Relaxed point defects in HgBe4Te5 (I-4m2)

Each is one defect in a periodic cell, named by the atoms that it adds and removes. Nearby atoms may have rearranged, and its site needn't be the most stable one. Unless it was free, the lattice is the bulk crystal's, which may come from another functional.

One interstitial H atom (Be36HHg9Te45, charge +1), loosely relaxed in r2SCAN+rVV10:
91
Lattice="12.2267 0 0 0 12.2267 0 6.1133 6.1133 14.8005" pbc="T T T"
Hg 4.111 4.095 0.032
Hg 8.122 4.095 0.031
Hg 4.084 8.151 0.002
Hg 8.141 8.153 0.003
Hg 4.13 12.245 0.064
Hg 8.102 12.246 0.062
H 12.232 12.72 1.651
Te 4.078 2.065 1.936
Te 8.153 2.063 1.936
Te 12.23 6.012 1.919
Te 4.084 6.131 1.913
Te 8.147 6.132 1.915
Te 12.229 10.132 1.91
Te 4.092 10.18 1.91
Te 8.141 10.184 1.909
Te 12.231 2.148 2.029
Be 6.116 2.049 3.281
Be 2.091 2.077 3.346
Be 10.142 2.078 3.343
Be 2.061 6.118 3.261
Be 6.115 6.123 3.267
Be 10.171 6.117 3.26
Be 2.073 10.209 3.251
Be 6.117 10.193 3.27
Be 10.16 10.208 3.251
Te 2.034 8.165 4.634
Te 10.197 8.164 4.634
Te 2.056 4.112 4.688
Te 6.115 4.09 4.659
Te 10.177 4.111 4.687
Te 6.116 8.157 4.652
Te 2.042 12.232 4.654
Te 6.116 12.231 4.651
Te 10.188 12.233 4.651
Be 4.078 8.161 6.028
Be 8.153 8.162 6.029
Be 12.229 8.163 6.025
Be 4.086 12.232 6.038
Be 8.146 12.233 6.038
Be 12.228 12.228 6.034
Be 4.096 4.091 6.059
Be 8.135 4.091 6.057
Be 12.229 4.092 6.052
Te 4.078 6.131 7.42
Te 8.15 6.132 7.418
Te 12.226 6.132 7.412
Te 4.076 10.193 7.41
Te 8.153 10.194 7.411
Te 12.228 10.192 7.409
Te 4.081 14.268 7.418
Te 8.148 14.269 7.418
Te 12.228 14.264 7.401
Be 6.115 6.128 8.796
Be 10.191 6.12 8.79
Be 14.263 6.12 8.789
Be 6.115 10.199 8.79
Be 10.191 10.197 8.788
Be 14.265 10.196 8.788
Be 6.115 14.27 8.803
Be 10.195 14.261 8.781
Be 14.261 14.259 8.781
Te 6.115 8.163 10.176
Te 10.198 8.158 10.17
Te 14.256 8.157 10.17
Te 6.115 12.229 10.182
Te 10.194 12.231 10.17
Te 14.258 12.23 10.172
Te 6.114 16.317 10.179
Te 10.207 16.296 10.155
Te 14.249 16.295 10.154
Be 8.149 8.167 11.539
Be 16.306 8.167 11.537
Be 8.179 16.296 11.532
Be 16.275 16.296 11.531
Be 12.227 8.16 11.572
Be 8.157 12.232 11.556
Be 12.226 12.233 11.566
Be 16.297 12.233 11.554
Be 12.228 16.302 11.566
Te 8.257 6.116 12.87
Te 12.227 6.122 12.915
Te 16.2 6.116 12.869
Te 8.204 10.185 12.897
Te 12.229 10.196 12.914
Te 16.252 10.186 12.893
Te 8.161 14.267 12.905
Te 12.226 14.268 12.909
Te 16.29 14.267 12.905
Hg 6.114 17.726 14.407
Hg 6.116 10.223 14.672
Hg 6.112 14.119 14.786

One interstitial H atom (Be36HHg9Te45, charge -1), loosely relaxed in r2SCAN+rVV10:
91
Lattice="12.2267 0 0 0 12.2267 0 6.1133 6.1133 14.8005" pbc="T T T"
Hg 8.155 8.168 0.029
Hg 8.143 12.218 0.027
Te 4.065 2.045 1.882
Te 12.216 2.049 1.893
Te 8.142 2.058 1.896
Te 4.071 6.093 1.862
Te 8.137 6.117 1.911
Te 12.221 6.104 1.875
Te 4.075 10.198 1.888
Te 8.143 10.199 1.928
Te 12.226 10.208 1.888
Be 2.035 2.039 3.231
Be 6.097 2.054 3.236
Be 10.18 2.054 3.24
Be 2.046 6.099 3.206
Be 10.186 6.106 3.226
Be 2.042 10.188 3.226
Be 10.194 10.213 3.234
Be 6.078 6.162 3.254
Be 6.09 10.144 3.277
Te 2.036 4.073 4.624
Te 6.108 4.091 4.627
Te 10.19 4.086 4.637
Te 2.093 8.13 4.583
Te 6.129 8.141 4.637
Te 10.273 8.159 4.568
Te 2.03 12.23 4.621
Te 6.091 12.244 4.618
Te 10.183 12.244 4.633
Be 12.316 8.141 5.935
Be 4.076 4.084 6.012
Be 8.146 4.091 6.017
Be 12.232 4.077 6.026
Be 4.117 8.151 5.961
Be 4.065 12.236 6.016
Be 12.221 12.235 6.015
Be 8.132 12.291 5.995
Be 8.899 8.219 6.558
Te 12.266 10.167 7.336
Te 4.075 6.121 7.389
Te 12.228 6.114 7.398
H 10.054 8.282 7.396
Te 4.045 10.19 7.386
Te 8.03 10.313 7.398
Te 4.068 14.274 7.397
Te 8.149 14.294 7.409
Te 12.219 14.266 7.405
Te 8.17 6.069 7.459
Be 10.119 9.434 8.237
Be 6.104 6.121 8.781
Be 14.264 6.11 8.769
Be 6.051 10.21 8.797
Be 14.248 10.196 8.776
Be 10.19 14.223 8.836
Be 6.104 14.275 8.78
Be 14.257 14.265 8.781
Be 10.2 6.02 8.858
Te 10.185 8.056 10.229
Te 6.095 8.161 10.161
Te 14.252 8.152 10.156
Te 6.094 12.25 10.177
Te 10.196 12.21 10.156
Te 14.244 12.234 10.168
Te 10.206 16.248 10.214
Te 6.103 16.312 10.172
Te 14.261 16.305 10.168
Be 8.193 12.256 11.518
Be 12.172 12.263 11.541
Be 8.129 8.149 11.558
Be 12.235 8.155 11.572
Be 16.284 8.16 11.553
Be 16.283 12.243 11.556
Be 8.146 16.301 11.567
Be 12.238 16.297 11.589
Be 16.295 16.308 11.563
Te 8.132 6.118 12.904
Te 12.232 6.12 12.919
Te 16.281 6.124 12.903
Te 8.143 10.202 12.866
Te 12.213 10.205 12.887
Te 16.279 10.197 12.897
Te 8.132 14.269 12.906
Te 12.245 14.271 12.932
Te 16.292 14.275 12.908
Hg 18.328 6.123 14.799
Hg 6.121 10.191 14.769
Hg 10.168 10.185 14.764
Hg 14.232 10.219 14.796
Hg 6.114 14.276 14.798
Hg 10.179 14.271 14.798
Hg 10.176 18.332 14.793

One interstitial H atom (Be36HHg9Te45, atomic moments summing to 0.6 μB), relaxed in r2SCAN+rVV10:
91
Lattice="12.2267 0 0 0 12.2267 0 6.1133 6.1133 14.8005" pbc="T T T"
Hg 4.084 4.079 0.03
Hg 8.148 4.079 0.025
Hg 4.069 8.154 0.007
Hg 8.161 8.156 0.007
Hg 12.227 8.232 0.048
Hg 4.052 12.22 0.022
Hg 8.175 12.222 0.016
H 12.208 0.874 1.081
Te 4.074 2.032 1.923
Te 8.163 2.033 1.92
Te 4.078 6.118 1.917
Te 8.154 6.117 1.915
Te 12.229 6.132 1.91
Te 4.078 10.181 1.919
Te 8.159 10.184 1.916
Te 12.236 10.216 2.007
Te 12.232 2.314 2.167
Be 6.119 2.031 3.261
Be 2.043 6.116 3.263
Be 6.117 6.11 3.262
Be 10.189 6.116 3.262
Be 2.061 10.17 3.284
Be 6.119 10.182 3.257
Be 10.178 10.173 3.281
Be 2.101 2.057 3.352
Be 10.133 2.061 3.351
Te 2.072 4.105 4.7
Te 6.116 4.072 4.656
Te 10.161 4.104 4.7
Te 2.052 8.138 4.67
Te 6.117 8.146 4.655
Te 10.18 8.14 4.667
Te 2.054 12.215 4.666
Te 6.117 12.219 4.651
Te 10.175 12.216 4.663
Be 12.23 4.079 6.045
Be 4.087 8.142 6.049
Be 8.146 8.144 6.048
Be 12.229 8.147 6.033
Be 4.087 12.219 6.043
Be 8.145 12.22 6.043
Be 12.227 12.217 6.021
Be 4.103 4.083 6.069
Be 8.13 4.086 6.066
Te 4.088 6.115 7.44
Te 8.143 6.117 7.439
Te 12.227 6.115 7.417
Te 4.081 10.184 7.421
Te 8.151 10.186 7.421
Te 12.227 10.19 7.402
Te 12.229 14.247 7.393
Te 4.084 14.253 7.421
Te 8.149 14.256 7.42
Be 6.115 6.11 8.818
Be 10.193 6.108 8.798
Be 14.261 6.108 8.797
Be 6.116 10.185 8.8
Be 10.197 10.191 8.787
Be 14.259 10.192 8.785
Be 6.117 14.249 8.802
Be 10.202 14.244 8.778
Be 14.256 14.243 8.776
Te 10.213 16.274 10.148
Te 14.238 16.272 10.144
Te 6.114 8.153 10.18
Te 10.205 8.157 10.164
Te 14.246 8.159 10.161
Te 6.115 12.214 10.188
Te 10.191 12.22 10.179
Te 14.262 12.22 10.178
Te 6.114 16.283 10.173
Be 8.164 8.15 11.534
Be 16.287 8.151 11.528
Be 8.185 16.257 11.518
Be 16.267 16.255 11.512
Be 12.226 8.145 11.578
Be 8.154 12.213 11.577
Be 12.226 12.223 11.574
Be 16.3 12.213 11.574
Be 12.226 16.297 11.57
Te 8.253 6.082 12.789
Te 16.196 6.081 12.778
Te 12.225 6.11 12.925
Te 8.173 10.164 12.908
Te 12.227 10.185 12.921
Te 16.285 10.164 12.904
Te 8.142 14.256 12.914
Te 12.226 14.261 12.917
Te 16.313 14.255 12.912
Hg 6.106 18.023 14.489
Hg 6.116 10.231 14.767
